Relaxed structures: Fd-3m YRh2(100) on R-3m Bi2GeTe4(0001)

3 cells of YRh2(100) on 5 of Bi2GeTe4(0001), with [001] along [10-10]; the film is strained by +0.3% and −3.5% in the plane and +2.2% along its normal. The learned potential PET-MAD placed the film on the substrate, for up to three pairs of terminations. DFT then relaxed up to 6 Å on each side of the interface, with the rest of the substrate held and the rest of the film rigid, and the same atoms of each slab alone.

The interface (20 Bi, 10 Ge, 42 Rh, 40 Te and 21 Y atoms), relaxed in r2SCAN+rVV10:
133
Lattice="0 7.5043 0 -10.8315 -3.7521 0 0 0 53.76" pbc="T T F"
Te -8.662 -2.5 7.126
Te -10.829 1.252 7.126
Te -6.496 1.252 7.126
Te -2.163 1.252 7.126
Te -4.33 5.005 7.126
Bi -10.826 -3.751 8.869
Bi -8.66 0.001 8.869
Bi -4.327 0.001 8.869
Bi -6.493 3.754 8.869
Bi -2.161 3.754 8.869
Te -10.829 -1.249 10.976
Te -6.497 -1.249 10.976
Te -8.663 2.503 10.976
Te -4.331 2.503 10.976
Te -2.164 6.255 10.976
Ge -8.665 -2.501 12.613
Ge -6.499 1.251 12.613
Ge -2.166 1.251 12.613
Ge -4.333 5.003 12.613
Ge 0 5.003 12.613
Te -8.665 0 14.261
Te -4.333 0 14.261
Te 0 0 14.261
Te -6.499 3.752 14.261
Te -2.166 3.752 14.261
Bi -6.499 -1.251 16.353
Bi -8.665 2.501 16.353
Bi -4.333 2.501 16.353
Bi 0 2.501 16.353
Bi -2.166 6.254 16.353
Te -8.665 -2.501 18.099
Te -6.499 1.251 18.099
Te -2.166 1.251 18.099
Te -4.333 5.003 18.099
Te 0 5.003 18.099
Te -8.665 0 21.22
Te -4.333 0 21.22
Te 0 0 21.22
Te -6.499 3.752 21.22
Te -2.166 3.752 21.22
Bi -6.499 -1.251 22.966
Bi -8.665 2.501 22.966
Bi -4.333 2.501 22.966
Bi 0 2.501 22.966
Bi -2.166 6.254 22.966
Te -8.665 -2.501 25.059
Te -6.499 1.251 25.059
Te -2.166 1.251 25.059
Te -4.333 5.003 25.059
Te 0 5.003 25.059
Ge -8.665 0 26.706
Ge -4.333 0 26.706
Ge 0 0 26.706
Ge -6.499 3.752 26.706
Ge -2.166 3.752 26.706
Te -0.014 2.51 28.207
Te -6.462 -1.252 28.274
Te -2.221 6.261 28.257
Te -4.349 2.475 28.384
Te -8.698 2.602 28.48
Bi -6.396 1.195 30.135
Bi -8.809 -2.541 30.487
Bi -3.545 4.782 30.461
Bi -1.138 1.23 30.754
Bi -0.609 4.245 31.317
Te -4.011 0.036 31.786
Te -6.69 3.594 32.119
Te -7.377 -0.428 33.532
Te -0.124 7.149 33.547
Rh -8.876 -2.558 33.676
Te -3.51 3.21 33.664
Rh -1.686 5.107 33.736
Rh -5.448 1.381 33.79
Y -0.532 2.631 34.368
Y -4.359 -1.288 34.52
Y -8.002 2.46 34.639
Rh -7.03 -2.207 35.688
Rh -8.887 -0.325 35.655
Rh -1.655 -0.29 35.67
Rh -10.704 1.519 35.72
Rh -3.463 1.477 35.712
Rh -5.246 3.461 35.666
Y -9.816 -3.109 36.547
Y -6.156 0.577 36.556
Y -2.536 4.325 36.565
Rh -10.67 -0.373 37.531
Rh -3.457 -0.377 37.535
Rh -8.864 1.544 37.54
Rh -7.079 3.402 37.499
Rh -1.661 1.559 37.559
Rh -5.245 5.289 37.57
Y -7.963 -1.285 38.445
Y -4.362 2.473 38.435
Y -0.742 6.233 38.45
Rh -5.251 -0.334 39.442
Rh -7.045 1.547 39.434
Rh -8.871 3.414 39.428
Rh -1.641 3.423 39.441
Rh -10.661 -2.207 39.456
Rh -3.443 5.287 39.463
Y -9.756 0.599 40.385
Y -2.535 0.6 40.385
Y -6.145 4.352 40.385
Rh -8.854 -2.214 41.34
Rh -7.047 -0.339 41.34
Rh -5.244 1.538 41.34
Rh -10.657 3.413 41.34
Rh -3.436 3.413 41.34
Rh -1.633 5.29 41.34
Y -4.371 -1.248 42.305
Y -7.981 2.504 42.305
Y -0.76 2.504 42.305
Rh -7.054 -2.201 43.293
Rh -8.862 -0.348 43.27
Rh -1.641 -0.347 43.27
Rh -10.664 1.551 43.293
Rh -3.443 1.551 43.293
Rh -5.251 3.405 43.27
Y -9.831 -3.106 44.155
Y -6.221 0.646 44.155
Y -2.61 4.398 44.155
Rh -10.72 -0.309 45.112
Rh -3.499 -0.309 45.112
Rh -8.853 1.555 45.136
Rh -1.632 1.555 45.136
Rh -7.11 3.443 45.112
Rh -5.242 5.307 45.136
Y -8.039 -1.237 46.139
Y -4.429 2.516 46.139
Y -0.818 6.268 46.139
Rh -5.578 -0.07 46.664
Rh -9.189 3.682 46.664
Rh -1.968 3.682 46.664

The strained slab of Fd-3m YRh2(100) alone (42 Rh and 21 Y atoms), relaxed in r2SCAN+rVV10:
63
Lattice="0 7.5043 0 -10.8315 -3.7521 0 0 0 25.6" pbc="T T F"
Rh -9.18 -2.466 6.533
Rh -5.569 1.287 6.532
Rh -1.959 5.039 6.533
Y -4.472 -1.367 7.037
Y -8.083 2.385 7.036
Y -0.862 2.385 7.036
Rh -7.142 -2.255 8.117
Rh -8.857 -0.357 8.078
Rh -1.636 -0.357 8.078
Rh -10.753 1.497 8.117
Rh -3.532 1.497 8.116
Rh -5.247 3.395 8.078
Y -9.848 -3.216 9.008
Y -6.238 0.536 9.008
Y -2.627 4.288 9.008
Rh -10.676 -0.376 9.926
Rh -3.455 -0.376 9.925
Rh -8.876 1.541 9.934
Rh -1.656 1.541 9.935
Rh -7.065 3.376 9.926
Rh -5.266 5.294 9.935
Y -7.99 -1.319 10.884
Y -4.38 2.433 10.883
Y -0.769 6.185 10.883
Rh -5.261 -0.345 11.848
Rh -8.871 3.407 11.848
Rh -1.65 3.407 11.848
Rh -10.678 -2.235 11.858
Rh -7.067 1.517 11.858
Rh -3.457 5.27 11.858
Y -9.773 0.578 12.796
Y -2.552 0.578 12.796
Y -6.162 4.33 12.796
Rh -8.871 -2.236 13.752
Rh -7.064 -0.36 13.752
Rh -5.261 1.516 13.752
Rh -10.674 3.392 13.752
Rh -3.453 3.392 13.752
Rh -1.65 5.268 13.752
Y -4.388 -1.27 14.716
Y -7.998 2.483 14.716
Y -0.777 2.483 14.716
Rh -7.07 -2.223 15.705
Rh -8.878 -0.369 15.682
Rh -1.657 -0.369 15.682
Rh -10.681 1.529 15.705
Rh -3.46 1.529 15.705
Rh -5.268 3.383 15.682
Y -9.848 -3.128 16.566
Y -6.237 0.624 16.566
Y -2.627 4.376 16.566
Rh -10.737 -0.331 17.523
Rh -3.516 -0.331 17.523
Rh -8.87 1.533 17.548
Rh -1.649 1.533 17.548
Rh -7.127 3.422 17.523
Rh -5.259 5.285 17.548
Y -8.056 -1.258 18.551
Y -4.446 2.494 18.551
Y -0.835 6.246 18.551
Rh -5.595 -0.092 19.075
Rh -9.206 3.661 19.075
Rh -1.985 3.661 19.075

The interface (20 Bi, 10 Ge, 42 Rh, 40 Te and 21 Y atoms), relaxed in r2SCAN+rVV10:
133
Lattice="0 7.5043 0 -10.8315 -3.7521 0 0 0 53.76" pbc="T T F"
Te -8.662 -2.5 7.247
Te -10.829 1.252 7.247
Te -6.496 1.252 7.247
Te -2.163 1.252 7.247
Te -4.33 5.005 7.247
Bi -10.826 -3.751 8.99
Bi -8.66 0.001 8.99
Bi -4.327 0.001 8.99
Bi -6.493 3.754 8.99
Bi -2.161 3.754 8.99
Te -10.829 -1.249 11.098
Te -6.497 -1.249 11.098
Te -8.663 2.503 11.098
Te -4.331 2.503 11.098
Te -2.164 6.255 11.098
Ge -8.665 -2.501 12.735
Ge -6.499 1.251 12.735
Ge -2.166 1.251 12.735
Ge -4.333 5.003 12.735
Ge 0 5.003 12.735
Te -8.665 0 14.382
Te -4.333 0 14.382
Te 0 0 14.382
Te -6.499 3.752 14.382
Te -2.166 3.752 14.382
Bi -6.499 -1.251 16.475
Bi -8.665 2.501 16.475
Bi -4.333 2.501 16.475
Bi 0 2.501 16.475
Bi -2.166 6.254 16.475
Te -8.665 -2.501 18.22
Te -6.499 1.251 18.22
Te -2.166 1.251 18.22
Te -4.333 5.003 18.22
Te 0 5.003 18.22
Te -8.665 0 21.342
Te -4.333 0 21.342
Te 0 0 21.342
Te -6.499 3.752 21.342
Te -2.166 3.752 21.342
Bi -6.499 -1.251 23.087
Bi -8.665 2.501 23.087
Bi -4.333 2.501 23.087
Bi 0 2.501 23.087
Bi -2.166 6.254 23.087
Te -8.665 -2.501 25.18
Te -6.499 1.251 25.18
Te -2.166 1.251 25.18
Te -4.333 5.003 25.18
Te 0 5.003 25.18
Ge -8.665 0 26.827
Ge -4.333 0 26.827
Ge 0 0 26.827
Ge -6.499 3.752 26.827
Ge -2.166 3.752 26.827
Te -10.806 -1.229 28.267
Te -6.516 -1.242 28.491
Te -2.203 6.279 28.456
Te -8.658 2.468 28.563
Te -4.34 2.571 28.592
Bi -9.192 -2.477 30.394
Bi -6.609 1.252 30.529
Bi -0.002 4.921 30.509
Bi -4.338 4.969 30.603
Bi -1.18 0.227 31.11
Te -6.415 3.627 32.439
Te -2.167 3.935 32.588
Te -8.815 0.918 32.783
Te -4.874 -0.434 33.115
Te -10.35 -2.444 33.456
Y -7.571 -1.489 34.208
Y -4.133 2.325 34.206
Y -0.588 6.079 34.168
Rh -10.443 -0.358 35.171
Rh -6.776 3.317 35.166
Rh -3.233 -0.356 35.256
Rh -8.501 1.432 35.325
Rh -4.882 5.179 35.296
Rh -1.322 1.413 35.375
Y -2.284 4.201 36.248
Y -5.898 0.472 36.301
Y -9.489 4.161 36.3
Rh -8.629 -0.479 37.104
Rh -10.398 1.426 37.117
Rh -5.017 3.251 37.091
Rh -6.795 5.141 37.092
Rh -1.443 6.983 37.123
Rh -3.17 1.432 37.152
Y -7.693 2.34 38.144
Y -0.473 2.355 38.082
Y -4.094 6.077 38.088
Rh -8.613 -2.357 39.018
Rh -6.81 -0.474 39.013
Rh -5.005 1.404 39.042
Rh -10.431 3.282 39.036
Rh -3.217 3.294 39.033
Rh -1.385 5.144 39.036
Y -9.52 0.466 39.984
Y -2.299 0.466 39.984
Y -5.909 4.218 39.984
Rh -10.421 -2.348 40.939
Rh -5.008 -0.472 40.939
Rh -6.811 1.404 40.939
Rh -8.618 3.28 40.939
Rh -1.397 3.28 40.939
Rh -3.2 5.156 40.939
Y -7.715 -1.41 41.931
Y -4.104 2.342 41.931
Y -0.494 6.095 41.931
Rh -10.434 -0.491 42.859
Rh -3.213 -0.491 42.859
Rh -8.602 1.423 42.863
Rh -1.382 1.423 42.863
Rh -6.824 3.261 42.859
Rh -4.992 5.175 42.863
Y -9.519 -3.285 43.851
Y -5.908 0.467 43.851
Y -2.298 4.219 43.851
Rh -8.624 -0.45 44.726
Rh -1.403 -0.45 44.726
Rh -10.413 1.378 44.728
Rh -3.192 1.378 44.728
Rh -5.014 3.302 44.726
Rh -6.802 5.13 44.728
Y -4.104 -1.408 45.904
Y -7.715 2.345 45.904
Y -0.494 2.344 45.904
Rh -8.644 -2.342 46.51
Rh -6.779 -0.475 46.502
Rh -5.034 1.41 46.51
Rh -10.39 3.277 46.502
Rh -3.169 3.277 46.502
Rh -1.423 5.162 46.51

The strained slab of Fd-3m YRh2(100) alone (42 Rh and 21 Y atoms), relaxed in r2SCAN+rVV10:
63
Lattice="0 7.5043 0 -10.8315 -3.7521 0 0 0 25.6" pbc="T T F"
Y -7.706 -1.407 6.718
Y -4.101 2.35 6.718
Y -0.495 6.105 6.718
Rh -10.542 -0.419 7.59
Rh -3.32 -0.42 7.59
Rh -8.495 1.37 7.59
Rh -1.273 1.371 7.59
Rh -6.931 3.331 7.59
Rh -4.885 5.123 7.59
Y -9.518 -3.277 8.662
Y -5.908 0.475 8.662
Y -2.297 4.227 8.663
Rh -6.768 -2.303 9.431
Rh -8.659 -0.499 9.43
Rh -10.378 1.449 9.431
Rh -3.157 1.449 9.431
Rh -5.048 3.253 9.431
Rh -1.437 7.006 9.431
Y -4.102 -1.4 10.449
Y -7.713 2.352 10.449
Y -0.491 2.352 10.449
Rh -8.595 -2.354 11.37
Rh -6.83 -0.446 11.368
Rh -4.984 1.398 11.37
Rh -10.44 3.306 11.368
Rh -3.22 3.306 11.368
Rh -1.373 5.15 11.37
Y -9.518 0.476 12.318
Y -2.297 0.476 12.318
Y -5.907 4.228 12.318
Rh -10.419 -2.338 13.273
Rh -5.006 -0.462 13.273
Rh -6.809 1.414 13.273
Rh -8.616 3.29 13.273
Rh -1.395 3.29 13.273
Rh -3.199 5.166 13.273
Y -7.713 -1.4 14.265
Y -4.102 2.352 14.265
Y -0.492 6.104 14.265
Rh -10.432 -0.481 15.193
Rh -3.212 -0.481 15.193
Rh -8.601 1.433 15.197
Rh -1.38 1.433 15.197
Rh -6.822 3.271 15.193
Rh -4.99 5.185 15.197
Y -9.517 -3.275 16.185
Y -5.906 0.477 16.185
Y -2.296 4.229 16.185
Rh -8.622 -0.44 17.06
Rh -1.401 -0.44 17.06
Rh -10.411 1.388 17.062
Rh -3.19 1.388 17.062
Rh -5.012 3.312 17.06
Rh -6.8 5.14 17.062
Y -4.102 -1.398 18.238
Y -7.713 2.354 18.238
Y -0.492 2.354 18.238
Rh -8.642 -2.332 18.844
Rh -6.777 -0.465 18.836
Rh -5.032 1.42 18.844
Rh -10.388 3.287 18.836
Rh -3.167 3.287 18.836
Rh -1.421 5.172 18.844

The interface (20 Bi, 10 Ge, 42 Rh, 40 Te and 21 Y atoms), relaxed in r2SCAN+rVV10:
133
Lattice="0 7.5043 0 -10.8315 -3.7521 0 0 0 53.76" pbc="T T F"
Te -8.662 -2.5 7.218
Te -10.829 1.252 7.218
Te -6.496 1.252 7.218
Te -2.163 1.252 7.218
Te -4.33 5.005 7.218
Bi -10.826 -3.751 8.961
Bi -8.66 0.001 8.961
Bi -4.327 0.001 8.961
Bi -6.493 3.754 8.961
Bi -2.161 3.754 8.961
Te -10.829 -1.249 11.069
Te -6.497 -1.249 11.069
Te -8.663 2.503 11.069
Te -4.331 2.503 11.069
Te -2.164 6.255 11.069
Ge -8.665 -2.501 12.706
Ge -6.499 1.251 12.706
Ge -2.166 1.251 12.706
Ge -4.333 5.003 12.706
Ge 0 5.003 12.706
Te -8.665 0 14.353
Te -4.333 0 14.353
Te 0 0 14.353
Te -6.499 3.752 14.353
Te -2.166 3.752 14.353
Bi -6.499 -1.251 16.446
Bi -8.665 2.501 16.446
Bi -4.333 2.501 16.446
Bi 0 2.501 16.446
Bi -2.166 6.254 16.446
Te -8.665 -2.501 18.191
Te -6.499 1.251 18.191
Te -2.166 1.251 18.191
Te -4.333 5.003 18.191
Te 0 5.003 18.191
Te -8.665 0 21.313
Te -4.333 0 21.313
Te 0 0 21.313
Te -6.499 3.752 21.313
Te -2.166 3.752 21.313
Bi -6.499 -1.251 23.058
Bi -8.665 2.501 23.058
Bi -4.333 2.501 23.058
Bi 0 2.501 23.058
Bi -2.166 6.254 23.058
Te -8.665 -2.501 25.151
Te -6.499 1.251 25.151
Te -2.166 1.251 25.151
Te -4.333 5.003 25.151
Te 0 5.003 25.151
Ge -8.665 0 26.798
Ge -4.333 0 26.798
Ge 0 0 26.798
Ge -6.499 3.752 26.798
Ge -2.166 3.752 26.798
Te -6.493 -1.24 28.305
Te -10.74 -1.228 28.425
Te -8.7 2.475 28.42
Te -4.324 2.472 28.471
Te -2.121 6.205 28.507
Bi -2.089 1.403 30.24
Bi -0.019 5.031 30.283
Bi -4.93 4.819 30.45
Bi -7.695 3.393 31.445
Te -4.086 -0.034 32.029
Bi -7.073 0.239 32.032
Te -2.491 3.754 32.148
Te -10.823 3.731 32.292
Te -9.758 -0.404 33.662
Rh -8.76 4.401 33.946
Te -6.014 3.814 33.981
Rh -5.345 0.911 34.185
Rh -6.912 -1.243 34.408
Rh -3.508 2.72 34.44
Rh -1.42 4.299 34.444
Rh -10.671 2.526 34.563
Y -3.852 5.906 34.6
Y -0.958 1.407 34.991
Y -8.035 1.677 35.102
Rh -9.003 -1.19 36.096
Rh -3.526 0.72 36.275
Rh -5.411 2.529 36.27
Rh -7.228 4.396 36.334
Rh -1.707 6.313 36.329
Rh -10.698 0.713 36.458
Y -6.162 -0.37 36.964
Y -2.677 3.547 37.023
Y -9.808 3.529 37.139
Rh -10.697 -1.312 38.132
Rh -1.719 0.685 38.142
Rh -3.55 6.263 38.125
Rh -8.829 0.555 38.165
Rh -7.143 2.472 38.169
Rh -5.344 4.398 38.175
Y -4.42 1.56 39.043
Y -7.996 -2.165 39.094
Y -0.798 5.319 39.058
Rh -10.72 -3.126 40.048
Rh -5.302 -1.25 40.048
Rh -7.109 0.626 40.048
Rh -8.912 2.502 40.048
Rh -1.691 2.502 40.048
Rh -3.499 4.378 40.048
Y -9.816 -0.312 41.004
Y -2.595 -0.312 41.004
Y -6.205 3.44 41.004
Rh -7.133 -1.245 41.968
Rh -5.281 0.616 41.972
Rh -10.744 2.507 41.968
Rh -3.523 2.507 41.968
Rh -8.892 4.368 41.972
Rh -1.671 4.368 41.972
Y -8.01 1.562 42.863
Y -0.789 1.562 42.863
Y -4.4 5.314 42.863
Rh -8.953 -1.28 43.923
Rh -10.671 0.653 43.919
Rh -3.45 0.653 43.919
Rh -5.343 2.472 43.923
Rh -7.06 4.405 43.919
Rh -1.732 6.224 43.923
Y -6.205 -0.313 44.642
Y -9.815 3.439 44.642
Y -2.594 3.439 44.642
Rh -10.824 -1.24 45.749
Rh -3.603 -1.24 45.749
Rh -7.214 2.512 45.749
Rh -8.81 0.605 45.756
Rh -1.59 0.605 45.756
Rh -5.2 4.357 45.756
Y -8.006 -2.196 46.571
Y -4.395 1.556 46.571
Y -0.785 5.308 46.571

The strained slab of Fd-3m YRh2(100) alone (42 Rh and 21 Y atoms), relaxed in r2SCAN+rVV10:
63
Lattice="0 7.5043 0 -10.8315 -3.7521 0 0 0 25.6" pbc="T T F"
Rh -7.064 -1.295 6.769
Rh -5.316 0.611 6.769
Rh -10.674 2.457 6.769
Rh -3.453 2.457 6.769
Rh -8.926 4.364 6.769
Rh -1.705 4.364 6.769
Y -7.997 1.533 7.351
Y -0.776 1.533 7.351
Y -4.386 5.285 7.351
Rh -8.896 -1.254 8.57
Rh -10.706 0.568 8.569
Rh -3.485 0.568 8.569
Rh -5.286 2.498 8.57
Rh -7.095 4.32 8.569
Rh -1.675 6.25 8.57
Y -6.191 -0.343 9.38
Y -9.802 3.41 9.38
Y -2.581 3.41 9.38
Rh -10.722 -1.314 10.401
Rh -8.882 0.63 10.402
Rh -1.661 0.63 10.402
Rh -7.111 2.438 10.401
Rh -5.272 4.382 10.402
Rh -3.501 6.19 10.4
Y -7.997 -2.219 11.322
Y -4.386 1.533 11.322
Y -0.776 5.286 11.322
Rh -10.705 -3.156 12.324
Rh -5.287 -1.279 12.324
Rh -7.095 0.596 12.324
Rh -8.898 2.473 12.324
Rh -1.677 2.473 12.324
Rh -3.484 4.348 12.324
Y -9.801 -0.342 13.28
Y -2.58 -0.342 13.28
Y -6.191 3.41 13.28
Rh -7.119 -1.275 14.244
Rh -5.267 0.586 14.248
Rh -10.729 2.477 14.244
Rh -3.508 2.477 14.244
Rh -8.877 4.338 14.248
Rh -1.656 4.338 14.248
Y -7.996 1.532 15.139
Y -0.775 1.532 15.139
Y -4.385 5.285 15.139
Rh -8.938 -1.309 16.199
Rh -10.656 0.624 16.195
Rh -3.435 0.624 16.195
Rh -5.328 2.443 16.199
Rh -7.046 4.376 16.195
Rh -1.717 6.195 16.199
Y -6.19 -0.343 16.918
Y -9.8 3.409 16.918
Y -2.579 3.409 16.918
Rh -10.81 -1.27 18.025
Rh -8.796 0.575 18.032
Rh -1.575 0.575 18.032
Rh -7.199 2.482 18.025
Rh -5.185 4.327 18.032
Rh -3.589 6.234 18.025
Y -7.991 -2.226 18.846
Y -4.38 1.526 18.846
Y -0.77 5.278 18.846
